Relaxed surfaces of NiPdGe (P4/nmm)

Miller indices refer to the conventional cell with roughly a = 3.6 Å, c = 6.2 Å. A slab's termination, or an adsorbate's site, needn't be the most stable one. Unless it was free, the lattice is the bulk crystal's, which may come from another functional.

A (111) slab (8 Ge, 8 Ni and 8 Pd atoms), relaxed in RPBE:
24
Lattice="5.1935 0 0 2.5967 6.8542 0 0 0 22.7145" pbc="T T F"
Ge 2.597 6.814 7.214
Pd 2.597 0.592 7.548
Ni 3.936 4.945 7.79
Ni 6.451 4.945 7.79
Pd 5.193 2.293 8.153
Ge 2.597 3.013 8.172
Ge 5.193 5.848 9.58
Pd 2.597 6.502 9.888
Ni 3.872 3.881 10.118
Ni 6.515 3.881 10.118
Pd 2.597 1.325 10.53
Ge 5.193 1.999 10.764
Ge 2.597 4.823 11.951
Pd 5.193 5.497 12.185
Ni 1.276 2.941 12.596
Ni 3.918 2.941 12.596
Pd 5.193 0.32 12.826
Ge 2.597 0.974 13.135
Ge 5.193 3.809 14.543
Pd 2.597 4.529 14.561
Ni 1.34 1.877 14.925
Ni 3.854 1.877 14.925
Pd 5.193 6.23 15.167
Ge 5.193 0.008 15.501

A (111) slab with H added as an adsorbate (8 Ge, 1 H, 8 Ni and 8 Pd atoms), relaxed in RPBE with the first 13 atoms held:
25
Lattice="5.1935 0 0 2.5967 6.8542 0 0 0 22.7145" pbc="T T F"
Ge 2.597 6.814 5.964
Pd 2.597 0.592 6.298
Ni 3.936 4.945 6.54
Ni 6.451 4.945 6.54
Pd 5.193 2.293 6.903
Ge 2.597 3.013 6.922
Ge 5.193 5.848 8.33
Pd 2.597 6.502 8.638
Ni 3.872 3.881 8.868
Ni 6.515 3.881 8.868
Pd 2.597 1.325 9.28
Ge 5.193 1.999 9.514
Ge 2.597 4.823 10.701
Pd 5.193 5.499 10.931
Ni 1.274 2.938 11.347
Ni 3.92 2.938 11.347
Pd 5.193 0.322 11.619
Ge 2.597 0.987 11.872
Ge 5.194 3.777 13.306
Pd 2.597 4.529 13.303
Ni 1.325 1.838 13.72
Ni 3.869 1.838 13.72
Pd 5.193 6.185 13.875
Ge 2.597 6.817 14.284
H 2.597 1.867 14.728

A (111) slab with S added as an adsorbate (8 Ge, 8 Ni, 8 Pd and 1 S atoms), relaxed in RPBE with the first 13 atoms held:
25
Lattice="5.1935 0 0 2.5967 6.8542 0 0 0 22.7145" pbc="T T F"
Ge 2.597 6.814 5.964
Pd 2.597 0.592 6.298
Ni 3.936 4.945 6.54
Ni 6.451 4.945 6.54
Pd 5.193 2.293 6.903
Ge 2.597 3.013 6.922
Ge 5.193 5.848 8.33
Pd 2.597 6.502 8.638
Ni 3.872 3.881 8.868
Ni 6.515 3.881 8.868
Pd 2.597 1.325 9.28
Ge 5.193 1.999 9.514
Ge 2.597 4.823 10.701
Pd 5.193 5.498 10.963
Ni 1.281 2.922 11.349
Ni 3.913 2.922 11.349
Pd 5.193 0.322 11.616
Ge 2.597 0.989 11.88
Ge 5.193 3.802 13.232
Pd 2.597 4.487 13.315
Ni 1.324 1.867 13.774
Ni 3.87 1.867 13.774
Pd 5.193 6.173 13.943
Ge 2.597 6.786 14.24
S 2.597 1.341 15.477

A (111) slab with S added as an adsorbate (8 Ge, 8 Ni, 8 Pd and 1 S atoms), relaxed in RPBE with the first 13 atoms held:
25
Lattice="5.1935 0 0 2.5967 6.8542 0 0 0 22.7145" pbc="T T F"
Ge 2.597 6.814 5.964
Pd 2.597 0.592 6.298
Ni 3.936 4.945 6.54
Ni 6.451 4.945 6.54
Pd 5.193 2.293 6.903
Ge 2.597 3.013 6.922
Ge 5.193 5.848 8.33
Pd 2.597 6.502 8.638
Ni 3.872 3.881 8.868
Ni 6.515 3.881 8.868
Pd 2.597 1.325 9.28
Ge 5.193 1.999 9.514
Ge 2.597 4.823 10.701
Pd 5.194 5.502 10.93
Ni 1.281 2.921 11.329
Ni 3.913 2.921 11.329
Pd 5.194 0.286 11.74
Ge 2.598 0.99 11.875
Ge 5.195 3.831 13.199
Pd 2.598 4.496 13.435
Ni 1.297 1.854 13.755
Ni 3.899 1.854 13.755
Pd 5.194 6.209 13.846
Ge 2.598 6.8 14.364
S 2.598 2.748 15.224
